Relaxed structures from a DFT study of the bcc Mo(110) / CsCl-type NiAl(110) junction

They can include metastable forms and reference structures, such as a clean host or a free molecule. Learned potentials proposed many of the starting structures, and made any amorphous part.

The stack (45 Al, 75 Mo and 45 Ni atoms), relaxed in r2SCAN under constraints:
165
Lattice="9.4752 0 0 -4.9535 11.0648 0 0 0 33" pbc="T T F"
Mo 1.579 0 6.5
Mo 4.738 0 6.5
Mo 7.896 0 6.5
Mo -0.043 2.213 6.5
Mo 3.115 2.213 6.5
Mo 6.274 2.213 6.5
Mo -1.666 4.426 6.5
Mo 1.493 4.426 6.5
Mo 4.651 4.426 6.5
Mo -0.13 6.639 6.5
Mo 3.029 6.639 6.5
Mo 6.187 6.639 6.5
Mo -1.752 8.852 6.5
Mo 1.406 8.852 6.5
Mo 4.565 8.852 6.5
Mo 0 0 8.734
Mo 3.158 0 8.734
Mo 6.317 0 8.734
Mo 1.536 2.213 8.734
Mo 4.694 2.213 8.734
Mo 7.853 2.213 8.734
Mo -0.086 4.426 8.734
Mo 3.072 4.426 8.734
Mo 6.23 4.426 8.734
Mo -1.709 6.639 8.734
Mo 1.45 6.639 8.734
Mo 4.608 6.639 8.734
Mo -3.331 8.852 8.734
Mo -0.173 8.852 8.734
Mo 2.986 8.852 8.734
Mo 7.898 0.001 10.968
Mo -0.038 2.214 10.962
Mo 3.118 2.211 10.967
Mo 6.278 2.21 10.97
Mo -1.667 4.425 10.962
Mo 1.491 4.426 10.975
Mo 4.649 4.428 10.965
Mo -0.132 6.639 10.969
Mo 3.024 6.639 10.965
Mo 6.181 6.644 10.967
Mo 4.565 8.85 10.967
Mo -1.754 8.855 10.966
Mo 1.404 8.852 10.97
Mo -3.369 11.062 10.969
Mo -0.212 11.062 10.967
Mo 0.006 0 13.184
Mo 3.164 0.005 13.204
Mo 6.315 0 13.202
Mo 1.541 2.21 13.193
Mo 4.703 2.219 13.194
Mo 7.852 2.218 13.197
Mo -0.078 4.427 13.208
Mo 3.066 4.418 13.204
Mo 6.228 4.429 13.18
Mo -1.716 6.636 13.185
Mo 1.449 6.639 13.203
Mo 4.603 6.631 13.198
Mo -3.331 8.851 13.201
Mo -0.174 8.851 13.204
Mo 2.982 8.852 13.193
Mo 1.684 0.009 15.407
Mo 4.746 0.029 15.419
Mo -0.045 2.154 15.396
Mo 3.153 2.233 15.427
Mo 6.42 2.241 15.394
Mo 1.403 4.409 15.432
Mo 4.628 4.378 15.412
Mo -1.663 4.495 15.401
Mo 3.031 6.65 15.403
Mo 6.051 6.619 15.396
Mo -0.171 6.652 15.438
Mo -1.752 8.807 15.415
Mo 1.372 8.85 15.413
Mo 4.548 8.897 15.412
Mo 2.977 11.027 15.428
Ni 1.311 2.126 17.563
Ni 6.309 4.437 17.556
Ni 1.934 6.932 17.641
Al 3.3 0.735 17.715
Ni 7.889 0.924 17.749
Al -0.968 3.248 17.712
Ni 3.735 3.317 17.744
Ni -0.385 5.604 17.747
Al 4.251 5.772 17.72
Al -2.425 6.921 17.731
Al -0.083 8.277 17.689
Al 2.713 9.306 17.674
Ni 0.63 10.598 17.726
Al -4.443 10.715 17.687
Al 5.732 2.006 17.838
Ni 4.88 8.082 17.757
Ni -2.297 9.488 17.761
Al 1.714 4.519 17.965
Ni 1.958 0.179 19.734
Al -0.139 1.434 19.702
Al 5.082 3.887 19.74
Al -1.804 5.091 19.712
Ni 5.578 6.351 19.746
Al 3.419 7.558 19.706
Ni 1.302 8.796 19.72
Al -0.838 10.026 19.721
Ni 3.898 10.017 19.736
Al 6.733 0.183 19.779
Ni 4.563 1.385 19.811
Al 2.466 2.632 19.763
Ni 7.195 2.638 19.764
Ni 0.301 3.867 19.804
Ni 3.002 5.135 19.835
Al 0.806 6.348 19.778
Ni -1.308 7.585 19.765
Al -3.45 8.796 19.781
Al 3.267 0.795 21.784
Ni 8.029 0.802 21.787
Ni 1.143 2.031 21.756
Al 5.896 2.033 21.784
Al -0.98 3.256 21.786
Ni 3.772 3.262 21.791
Al 1.64 4.49 21.787
Ni 6.386 4.491 21.752
Ni -0.494 5.718 21.787
Al 4.275 5.732 21.793
Al -2.614 6.948 21.776
Ni 2.134 6.951 21.768
Al 0 8.183 21.772
Ni 4.726 8.186 21.791
Ni -2.14 9.404 21.791
Al 2.594 9.406 21.766
Al -4.277 10.642 21.769
Ni 0.458 10.639 21.782
Ni 1.987 0.188 23.792
Al 6.724 0.188 23.792
Al -0.143 1.418 23.792
Ni 4.595 1.418 23.792
Al 2.465 2.647 23.792
Ni 7.203 2.647 23.792
Ni 0.335 3.876 23.792
Al 5.073 3.876 23.792
Al -1.794 5.106 23.792
Ni 2.944 5.106 23.792
Al 0.814 6.335 23.792
Ni 5.552 6.335 23.792
Ni -1.316 7.565 23.792
Al 3.422 7.565 23.792
Al -3.445 8.794 23.792
Ni 1.292 8.794 23.792
Al -0.837 10.024 23.792
Ni 3.9 10.024 23.792
Al 3.291 0.803 25.812
Ni 8.028 0.803 25.812
Ni 1.161 2.032 25.812
Al 5.899 2.032 25.812
Al -0.968 3.262 25.812
Ni 3.769 3.262 25.812
Al 1.64 4.491 25.812
Ni 6.377 4.491 25.812
Ni -0.49 5.721 25.812
Al 4.248 5.721 25.812
Al -2.62 6.95 25.812
Ni 2.118 6.95 25.812
Al -0.012 8.179 25.812
Ni 4.726 8.179 25.812
Ni -2.141 9.409 25.812
Al 2.596 9.409 25.812
Al -4.271 10.638 25.812
Ni 0.467 10.638 25.812

The stack (45 Al, 75 Mo and 45 Ni atoms), relaxed in r2SCAN under constraints:
165
Lattice="9.4752 0 0 -4.9535 11.0648 0 0 0 33" pbc="T T F"
Mo 1.579 0 6.5
Mo 4.738 0 6.5
Mo 7.896 0 6.5
Mo -0.043 2.213 6.5
Mo 3.115 2.213 6.5
Mo 6.274 2.213 6.5
Mo -1.666 4.426 6.5
Mo 1.493 4.426 6.5
Mo 4.651 4.426 6.5
Mo -0.13 6.639 6.5
Mo 3.029 6.639 6.5
Mo 6.187 6.639 6.5
Mo -1.752 8.852 6.5
Mo 1.406 8.852 6.5
Mo 4.565 8.852 6.5
Mo 0 0 8.734
Mo 3.158 0 8.734
Mo 6.317 0 8.734
Mo 1.536 2.213 8.734
Mo 4.694 2.213 8.734
Mo 7.853 2.213 8.734
Mo -0.086 4.426 8.734
Mo 3.072 4.426 8.734
Mo 6.23 4.426 8.734
Mo -1.709 6.639 8.734
Mo 1.45 6.639 8.734
Mo 4.608 6.639 8.734
Mo -3.331 8.852 8.734
Mo -0.173 8.852 8.734
Mo 2.986 8.852 8.734
Mo 4.739 0.002 10.967
Mo -0.04 2.212 10.968
Mo 3.121 2.209 10.969
Mo 6.279 2.213 10.963
Mo -1.666 4.426 10.976
Mo 1.492 4.428 10.964
Mo 4.651 4.424 10.963
Mo -0.135 6.639 10.964
Mo 3.023 6.643 10.968
Mo 6.185 6.639 10.969
Mo 1.406 8.85 10.966
Mo -1.756 8.853 10.97
Mo 4.562 8.855 10.966
Mo -3.371 11.062 10.966
Mo 2.947 11.063 10.969
Mo 0.004 0.003 13.204
Mo 3.157 0 13.201
Mo 6.322 -0.001 13.186
Mo 1.545 2.217 13.189
Mo 4.696 2.22 13.196
Mo 7.857 2.212 13.2
Mo -0.093 4.419 13.208
Mo 3.071 4.427 13.177
Mo 6.239 4.43 13.21
Mo -1.711 6.638 13.202
Mo 1.446 6.631 13.196
Mo 4.6 6.635 13.186
Mo -3.334 8.849 13.205
Mo -0.177 8.852 13.188
Mo 2.987 8.851 13.201
Mo 1.589 0.037 15.419
Mo 7.981 0.005 15.409
Mo -0.003 2.221 15.431
Mo 3.263 2.239 15.391
Mo 6.271 2.167 15.394
Mo 1.478 4.369 15.406
Mo 4.659 4.489 15.404
Mo 2.885 6.615 15.391
Mo 6.145 6.64 15.436
Mo -0.126 6.669 15.396
Mo -1.814 8.848 15.41
Mo 4.559 8.809 15.418
Mo 1.383 8.896 15.415
Mo -0.186 11.021 15.421
Mo -1.698 4.421 15.451
Ni 7.556 2.068 17.574
Ni 3.096 4.424 17.555
Ni -1.33 6.843 17.597
Al 0.061 0.675 17.706
Al 5.248 3.184 17.714
Ni 0.451 3.307 17.74
Ni 5.815 5.562 17.742
Al 0.993 5.717 17.717
Al -3.317 8.223 17.698
Al -0.524 9.256 17.671
Ni -2.629 10.537 17.745
Al 1.792 10.685 17.676
Ni 4.623 0.869 17.751
Al 2.455 1.974 17.794
Al 3.796 6.892 17.757
Ni 1.625 8.027 17.753
Ni 3.919 9.428 17.757
Al -1.592 4.452 18.002
Ni 8.181 0.133 19.727
Al 6.079 1.382 19.701
Al 1.827 3.839 19.728
Al 4.414 5.045 19.719
Ni 2.319 6.303 19.749
Al 0.162 7.506 19.701
Ni -1.946 8.75 19.722
Al -4.094 9.976 19.723
Ni 0.643 9.972 19.728
Al 3.477 0.135 19.78
Ni 1.318 1.337 19.797
Al -0.785 2.581 19.77
Ni 3.929 2.585 19.756
Ni 6.501 3.808 19.823
Ni -0.25 5.083 19.834
Al -2.449 6.302 19.775
Ni 4.916 7.543 19.78
Al 2.767 8.748 19.782
Al 0.015 0.747 21.78
Ni 4.772 0.749 21.789
Al 2.64 1.984 21.782
Ni 7.362 1.981 21.759
Ni 0.519 3.214 21.79
Al 5.231 3.203 21.791
Al -1.616 4.441 21.786
Ni 3.124 4.441 21.751
Al 1.017 5.682 21.793
Ni 5.724 5.668 21.789
Ni -1.119 6.902 21.763
Al 3.605 6.899 21.779
Al -3.252 8.134 21.776
Ni 1.471 8.135 21.791
Al -0.658 9.356 21.765
Ni 4.081 9.355 21.79
Ni -2.794 10.591 21.787
Al 1.945 10.592 21.767
Al 3.469 0.138 23.792
Ni 8.206 0.138 23.792
Ni 1.339 1.367 23.792
Al 6.077 1.367 23.792
Al -0.79 2.597 23.792
Ni 3.947 2.597 23.792
Al 1.818 3.826 23.792
Ni 6.555 3.826 23.792
Ni -0.312 5.055 23.792
Al 4.426 5.055 23.792
Al -2.442 6.285 23.792
Ni 2.296 6.285 23.792
Al 0.167 7.514 23.792
Ni 4.904 7.514 23.792
Ni -1.963 8.744 23.792
Al 2.775 8.744 23.792
Al -4.093 9.973 23.792
Ni 0.645 9.973 23.792
Al 0.035 0.752 25.812
Ni 4.773 0.752 25.812
Al 2.643 1.982 25.812
Ni 7.381 1.982 25.812
Ni 0.514 3.211 25.812
Al 5.251 3.211 25.812
Al -1.616 4.441 25.812
Ni 3.122 4.441 25.812
Al 0.992 5.67 25.812
Ni 5.73 5.67 25.812
Ni -1.137 6.9 25.812
Al 3.6 6.9 25.812
Al -3.267 8.129 25.812
Ni 1.471 8.129 25.812
Al -0.659 9.358 25.812
Ni 4.079 9.358 25.812
Ni -2.789 10.588 25.812
Al 1.949 10.588 25.812

The stack (45 Al, 75 Mo and 45 Ni atoms), relaxed in r2SCAN under constraints:
165
Lattice="9.4752 0 0 -4.9535 11.0648 0 0 0 33" pbc="T T F"
Mo 1.579 0 6.5
Mo 4.738 0 6.5
Mo 7.896 0 6.5
Mo -0.043 2.213 6.5
Mo 3.115 2.213 6.5
Mo 6.274 2.213 6.5
Mo -1.666 4.426 6.5
Mo 1.493 4.426 6.5
Mo 4.651 4.426 6.5
Mo -0.13 6.639 6.5
Mo 3.029 6.639 6.5
Mo 6.187 6.639 6.5
Mo -1.752 8.852 6.5
Mo 1.406 8.852 6.5
Mo 4.565 8.852 6.5
Mo 0 0 8.734
Mo 3.158 0 8.734
Mo 6.317 0 8.734
Mo 1.536 2.213 8.734
Mo 4.694 2.213 8.734
Mo 7.853 2.213 8.734
Mo -0.086 4.426 8.734
Mo 3.072 4.426 8.734
Mo 6.23 4.426 8.734
Mo -1.709 6.639 8.734
Mo 1.45 6.639 8.734
Mo 4.608 6.639 8.734
Mo -3.331 8.852 8.734
Mo -0.173 8.852 8.734
Mo 2.986 8.852 8.734
Mo 1.577 0.005 10.964
Mo 4.735 0.009 10.966
Mo 7.895 0.009 10.963
Mo -0.042 2.219 10.976
Mo 3.114 2.216 10.973
Mo 6.271 2.22 10.971
Mo -1.664 4.424 10.974
Mo 1.493 4.421 10.976
Mo 4.655 4.42 10.973
Mo -0.127 6.634 10.966
Mo 3.03 6.63 10.964
Mo 6.19 6.629 10.968
Mo -1.752 8.851 10.961
Mo 1.405 8.852 10.961
Mo 4.566 8.851 10.96
Mo 0.003 0.003 13.184
Mo 6.322 0.007 13.175
Mo 1.54 2.206 13.213
Mo 4.695 2.215 13.222
Mo 7.85 2.222 13.216
Mo -0.087 4.434 13.218
Mo 3.076 4.42 13.217
Mo 6.233 4.422 13.225
Mo -1.701 6.64 13.203
Mo 1.447 6.634 13.188
Mo 4.603 6.634 13.179
Mo -3.331 8.843 13.167
Mo -0.174 8.862 13.169
Mo 2.986 8.852 13.168
Mo -1.803 11.063 13.197
Mo 4.563 8.781 15.331
Mo 1.405 8.928 15.329
Mo 7.951 0.013 15.444
Mo -0.067 2.208 15.396
Mo 6.231 2.177 15.407
Mo 1.521 4.422 15.402
Mo 4.693 4.465 15.406
Mo 2.969 6.629 15.449
Mo -0.047 6.676 15.378
Mo 6.232 6.697 15.392
Mo -1.758 8.856 15.445
Mo -3.464 11.035 15.373
Mo -0.258 11.006 15.393
Mo 3.163 2.203 15.524
Mo -1.689 4.43 15.546
Ni 4.015 7.136 17.643
Ni -3.211 8.362 17.621
Ni -0.361 9.37 17.625
Ni 1.865 10.617 17.614
Ni 0.368 0.917 17.71
Al 7.643 2.073 17.668
Ni 5.44 3.338 17.727
Al 3.227 4.596 17.666
Ni 1.014 5.741 17.711
Al -1.166 7.011 17.708
Al 1.736 8.076 17.743
Al 4.148 9.654 17.733
Al -2.405 10.717 17.718
Al 4.913 1.002 17.777
Al 0.663 3.345 17.764
Al 5.919 5.69 17.787
Ni 2.746 2.117 17.932
Ni -1.417 4.57 17.971
Al 8.354 0.265 19.698
Ni 6.254 1.485 19.745
Al 2.491 6.407 19.702
Ni 0.328 7.619 19.712
Al 5.103 7.664 19.745
Al -1.789 8.87 19.702
Ni -3.91 10.121 19.708
Al 0.792 10.08 19.737
Ni 3.638 0.295 19.816
Al 1.479 1.484 19.825
Ni -0.634 2.707 19.777
Al 4.133 2.755 19.782
Al 6.699 3.918 19.802
Ni 1.996 3.966 19.768
Al -0.111 5.194 19.829
Ni 4.587 5.189 19.752
Ni -2.269 6.386 19.821
Ni 2.947 8.869 19.759
Ni 0.185 0.875 21.787
Al 4.952 0.879 21.79
Ni 2.819 2.121 21.807
Al 7.544 2.098 21.785
Al 0.684 3.339 21.794
Ni 5.417 3.338 21.812
Ni -1.452 4.557 21.812
Al 3.294 4.577 21.783
Ni 1.183 5.804 21.788
Al 5.89 5.799 21.793
Al -0.957 7.036 21.785
Ni 3.769 7.028 21.77
Ni -3.091 8.252 21.766
Al 1.636 8.255 21.763
Ni -0.491 9.491 21.767
Al 4.255 9.488 21.763
Al -2.628 10.707 21.783
Ni 2.119 10.712 21.766
Ni 3.638 0.266 23.798
Al 8.376 0.266 23.798
Al 1.509 1.495 23.798
Ni 6.246 1.495 23.798
Ni -0.621 2.725 23.798
Al 4.117 2.725 23.798
Ni 1.987 3.954 23.798
Al 6.725 3.954 23.798
Al -0.142 5.183 23.798
Ni 4.595 5.183 23.798
Ni -2.272 6.413 23.798
Al 2.466 6.413 23.798
Ni 0.336 7.642 23.798
Al 5.074 7.642 23.798
Al -1.794 8.872 23.798
Ni 2.944 8.872 23.798
Ni -3.923 10.101 23.798
Al 0.814 10.101 23.798
Ni 0.205 0.88 25.817
Al 4.942 0.88 25.817
Ni 2.813 2.11 25.817
Al 7.55 2.11 25.817
Al 0.683 3.339 25.817
Ni 5.421 3.339 25.817
Ni -1.446 4.569 25.817
Al 3.291 4.569 25.817
Ni 1.162 5.798 25.817
Al 5.899 5.798 25.817
Al -0.968 7.028 25.817
Ni 3.77 7.028 25.817
Ni -3.098 8.257 25.817
Al 1.64 8.257 25.817
Ni -0.49 9.486 25.817
Al 4.248 9.486 25.817
Al -2.619 10.716 25.817
Ni 2.118 10.716 25.817

The stack (44 Al, 75 Mo and 44 Ni atoms), relaxed in r2SCAN under constraints:
163
Lattice="9.4752 0 0 -4.9535 11.0648 0 0 0 33" pbc="T T F"
Mo 1.579 0 6.5
Mo 4.738 0 6.5
Mo 7.896 0 6.5
Mo -0.043 2.213 6.5
Mo 3.115 2.213 6.5
Mo 6.274 2.213 6.5
Mo -1.666 4.426 6.5
Mo 1.493 4.426 6.5
Mo 4.651 4.426 6.5
Mo -0.13 6.639 6.5
Mo 3.029 6.639 6.5
Mo 6.187 6.639 6.5
Mo -1.752 8.852 6.5
Mo 1.406 8.852 6.5
Mo 4.565 8.852 6.5
Mo 0 0 8.734
Mo 3.158 0 8.734
Mo 6.317 0 8.734
Mo 1.536 2.213 8.734
Mo 4.694 2.213 8.734
Mo 7.853 2.213 8.734
Mo -0.086 4.426 8.734
Mo 3.072 4.426 8.734
Mo 6.23 4.426 8.734
Mo -1.709 6.639 8.734
Mo 1.45 6.639 8.734
Mo 4.608 6.639 8.734
Mo -3.331 8.852 8.734
Mo -0.173 8.852 8.734
Mo 2.986 8.852 8.734
Mo -0.043 2.21 10.96
Mo 3.114 2.215 10.954
Mo 6.275 2.21 10.957
Mo -1.67 4.432 10.965
Mo 1.489 4.443 10.968
Mo 4.648 4.44 10.961
Mo -0.133 6.642 10.98
Mo 6.187 6.646 10.976
Mo 3.025 6.654 10.977
Mo -1.75 8.845 10.978
Mo 1.411 8.838 10.976
Mo 4.568 8.851 10.978
Mo 2.947 11.045 10.967
Mo -3.371 11.059 10.964
Mo -0.213 11.051 10.96
Mo 4.694 2.211 13.147
Mo 1.535 2.227 13.157
Mo 7.852 2.188 13.158
Mo -0.102 4.428 13.205
Mo 3.072 4.441 13.168
Mo 6.228 4.432 13.174
Mo -1.702 6.632 13.229
Mo 4.598 6.659 13.22
Mo -0.16 8.84 13.221
Mo -3.334 8.864 13.219
Mo 1.368 11.046 13.176
Mo -4.943 11.058 13.218
Mo -1.793 11.063 13.172
Mo 1.433 6.643 13.257
Mo 3.004 8.856 13.261
Mo 6.275 2.123 15.293
Mo 3.105 2.296 15.289
Mo 1.678 0.054 15.38
Mo -0.045 2.205 15.408
Mo -1.769 4.367 15.365
Mo 1.412 4.378 15.408
Mo 4.7 4.438 15.408
Mo 2.979 6.603 15.413
Mo 6.144 6.652 15.389
Mo -1.703 8.862 15.386
Mo 1.468 8.895 15.416
Mo -0.264 11.063 15.424
Mo 7.962 0.027 15.463
Mo -0.155 6.615 15.602
Mo 4.59 8.897 15.612
Ni 8.035 1.815 17.544
Ni 1.365 2.609 17.547
Ni 5.821 0.46 17.571
Ni 3.58 3.994 17.555
Al 4.442 6.526 17.609
Al 0.035 9.041 17.621
Al 0.46 0.199 17.657
Al 3.544 1.458 17.677
Al 5.902 3.034 17.674
Al -0.609 4.172 17.655
Ni 6.63 5.362 17.655
Al 1.687 5.495 17.735
Al -2.513 7.785 17.683
Ni 2.227 7.805 17.656
Ni 2.83 10.123 17.704
Ni -2.171 10.199 17.659
Ni 2.06 0.944 19.595
Al 6.884 1.035 19.632
Al -0.028 2.25 19.613
Ni 7.343 3.548 19.615
Al 5.147 4.709 19.616
Al -1.617 5.968 19.642
Al 0.895 7.208 19.649
Al 3.573 8.451 19.556
Al -0.695 10.862 19.627
Ni 4.714 2.252 19.69
Al 2.548 3.439 19.651
Ni 3.06 5.986 19.655
Ni 5.69 7.117 19.687
Ni -1.238 8.456 19.696
Al -3.384 9.603 19.66
Ni 1.391 9.617 19.666
Ni 0.479 4.725 19.766
Ni 3.998 10.871 19.802
Al 0.808 0.42 21.691
Ni 5.537 0.424 21.666
Al 3.388 1.63 21.659
Ni 8.143 1.642 21.672
Ni 1.269 2.884 21.671
Al 6.025 2.879 21.66
Al -0.864 4.098 21.687
Ni 3.883 4.092 21.669
Al 1.775 5.345 21.696
Ni 6.491 5.329 21.655
Ni -0.374 6.579 21.683
Al 4.358 6.553 21.676
Al -2.511 7.786 21.694
Ni 2.244 7.797 21.662
Al 0.106 9.031 21.682
Ni 4.824 8.997 21.672
Ni -2.03 10.243 21.664
Al 2.688 10.238 21.699
Ni 2.101 1.027 23.69
Al 6.838 1.027 23.69
Al -0.029 2.256 23.69
Ni 4.709 2.256 23.69
Al 2.579 3.486 23.69
Ni 7.317 3.486 23.69
Ni 0.45 4.715 23.69
Al 5.187 4.715 23.69
Al -1.68 5.944 23.69
Ni 3.058 5.944 23.69
Al 0.928 7.174 23.69
Ni 5.666 7.174 23.69
Ni -1.201 8.403 23.69
Al 3.536 8.403 23.69
Al -3.331 9.633 23.69
Ni 1.407 9.633 23.69
Al -0.723 10.862 23.69
Ni 4.015 10.862 23.69
Al 0.797 0.412 25.709
Ni 5.535 0.412 25.709
Al 3.405 1.641 25.709
Ni 8.142 1.641 25.709
Ni 1.275 2.871 25.709
Al 6.013 2.871 25.709
Al -0.854 4.1 25.709
Ni 3.883 4.1 25.709
Al 1.754 5.33 25.709
Ni 6.491 5.33 25.709
Ni -0.376 6.559 25.709
Al 4.362 6.559 25.709
Al -2.505 7.789 25.709
Ni 2.232 7.789 25.709
Al 0.103 9.018 25.709
Ni 4.84 9.018 25.709
Ni -2.027 10.247 25.709
Al 2.711 10.247 25.709

One of the parted halves (75 Mo atoms), relaxed in r2SCAN with the first 30 atoms held:
75
Lattice="9.4752 0 0 -4.9535 11.0648 0 0 0 33" pbc="T T F"
Mo 1.579 0 6.5
Mo 4.738 0 6.5
Mo 7.896 0 6.5
Mo -0.043 2.213 6.5
Mo 3.115 2.213 6.5
Mo 6.274 2.213 6.5
Mo -1.666 4.426 6.5
Mo 1.493 4.426 6.5
Mo 4.651 4.426 6.5
Mo -0.13 6.639 6.5
Mo 3.029 6.639 6.5
Mo 6.187 6.639 6.5
Mo -1.752 8.852 6.5
Mo 1.406 8.852 6.5
Mo 4.565 8.852 6.5
Mo 0 0 8.734
Mo 3.158 0 8.734
Mo 6.317 0 8.734
Mo 1.536 2.213 8.734
Mo 4.694 2.213 8.734
Mo 7.853 2.213 8.734
Mo -0.086 4.426 8.734
Mo 3.072 4.426 8.734
Mo 6.23 4.426 8.734
Mo -1.709 6.639 8.734
Mo 1.45 6.639 8.734
Mo 4.608 6.639 8.734
Mo -3.331 8.852 8.734
Mo -0.173 8.852 8.734
Mo 2.986 8.852 8.734
Mo 1.579 0 10.967
Mo 4.737 0 10.967
Mo 7.895 0 10.967
Mo -0.044 2.213 10.967
Mo 3.115 2.213 10.967
Mo 6.273 2.213 10.967
Mo -1.666 4.426 10.967
Mo 1.492 4.426 10.967
Mo 4.651 4.426 10.967
Mo -0.13 6.639 10.967
Mo 3.028 6.639 10.967
Mo 6.187 6.639 10.967
Mo -1.752 8.852 10.967
Mo 1.406 8.852 10.967
Mo 4.564 8.852 10.967
Mo -0.001 0 13.213
Mo 3.158 -0.001 13.213
Mo 6.317 0 13.213
Mo 1.536 2.213 13.213
Mo 4.694 2.213 13.213
Mo 7.852 2.213 13.213
Mo -0.087 4.426 13.213
Mo 3.071 4.426 13.213
Mo 6.23 4.426 13.213
Mo -1.709 6.639 13.213
Mo 1.449 6.639 13.213
Mo 4.608 6.639 13.213
Mo -3.332 8.852 13.213
Mo -0.173 8.852 13.213
Mo 2.985 8.852 13.213
Mo 1.579 -0.001 15.338
Mo 7.895 0 15.338
Mo -0.043 2.214 15.338
Mo 3.115 2.212 15.338
Mo 6.272 2.213 15.338
Mo -1.666 4.425 15.339
Mo 1.493 4.426 15.339
Mo 4.65 4.427 15.339
Mo -0.13 6.639 15.337
Mo 3.028 6.639 15.338
Mo 6.187 6.638 15.338
Mo -1.753 8.852 15.338
Mo 1.405 8.852 15.338
Mo 4.564 8.851 15.338
Mo -0.217 11.064 15.339

One of the parted halves (45 Al and 45 Ni atoms), relaxed in r2SCAN with the first 36 atoms held:
90
Lattice="9.4752 0 0 -4.9535 11.0648 0 0 0 33" pbc="T T F"
Al 3.469 0.138 23.792
Ni 8.206 0.138 23.792
Ni 1.339 1.367 23.792
Al 6.077 1.367 23.792
Al -0.79 2.597 23.792
Ni 3.947 2.597 23.792
Al 1.818 3.826 23.792
Ni 6.555 3.826 23.792
Ni -0.312 5.055 23.792
Al 4.426 5.055 23.792
Al -2.442 6.285 23.792
Ni 2.296 6.285 23.792
Al 0.167 7.514 23.792
Ni 4.904 7.514 23.792
Ni -1.963 8.744 23.792
Al 2.775 8.744 23.792
Al -4.093 9.973 23.792
Ni 0.645 9.973 23.792
Al 0.035 0.752 25.812
Ni 4.773 0.752 25.812
Al 2.643 1.982 25.812
Ni 7.381 1.982 25.812
Ni 0.514 3.211 25.812
Al 5.251 3.211 25.812
Al -1.616 4.441 25.812
Ni 3.122 4.441 25.812
Al 0.992 5.67 25.812
Ni 5.73 5.67 25.812
Ni -1.137 6.9 25.812
Al 3.6 6.9 25.812
Al -3.267 8.129 25.812
Ni 1.471 8.129 25.812
Al -0.659 9.358 25.812
Ni 4.079 9.358 25.812
Ni -2.789 10.588 25.812
Al 1.949 10.588 25.812
Al 0.036 0.753 17.666
Al 2.644 1.983 17.666
Al 5.252 3.213 17.666
Al -1.616 4.441 17.665
Al 0.993 5.67 17.666
Al 3.6 6.9 17.666
Al -3.266 8.13 17.666
Al -0.659 9.359 17.666
Al 1.949 10.588 17.666
Ni 4.774 0.754 17.846
Ni 7.381 1.982 17.846
Ni 0.513 3.212 17.846
Ni 3.122 4.441 17.846
Ni 5.731 5.671 17.846
Ni -1.137 6.9 17.846
Ni 1.47 8.129 17.845
Ni 4.079 9.359 17.846
Ni -2.788 10.589 17.846
Al -2.441 6.286 19.75
Al 3.469 0.139 19.75
Ni 8.206 0.138 19.783
Ni 1.339 1.368 19.783
Al 6.077 1.368 19.751
Al -0.79 2.597 19.75
Ni 3.948 2.598 19.783
Al 1.818 3.826 19.75
Ni 6.556 3.827 19.783
Ni -0.312 5.056 19.782
Al 4.426 5.056 19.75
Ni 2.296 6.285 19.783
Al 0.167 7.515 19.75
Ni 4.905 7.515 19.782
Ni -1.962 8.744 19.783
Al 2.775 8.744 19.75
Al -4.092 9.974 19.75
Ni 0.645 9.974 19.783
Al 0.035 0.753 21.782
Ni 4.773 0.753 21.771
Al 2.644 1.982 21.782
Ni 7.381 1.982 21.772
Ni 0.514 3.211 21.771
Al 5.251 3.212 21.782
Al -1.616 4.441 21.782
Ni 3.122 4.441 21.771
Al 0.992 5.67 21.782
Ni 5.73 5.671 21.771
Ni -1.138 6.9 21.771
Al 3.601 6.9 21.782
Al -3.267 8.13 21.782
Ni 1.471 8.129 21.772
Al -0.659 9.359 21.782
Ni 4.079 9.359 21.771
Ni -2.788 10.589 21.771
Al 1.949 10.588 21.782
